Relaxed crystal structures

Li5YO4 (P2/m), relaxed in r2SCAN:
{"group": "P2/m", "cell": {"a": 5.322, "b": 3.307, "c": 5.525, "beta": 91.37}, "sites": [["Li", "1a", 0, 0, 0], ["Li", "2m", 0.3945, 0, 0.6884], ["Li", "2n", 0.3572, 0.5, 0.144], ["Y", "1f", 0, 0.5, 0.5], ["O", "2m", 0.2364, 0, 0.3296], ["O", "2n", 0.2685, 0.5, 0.8181]]}
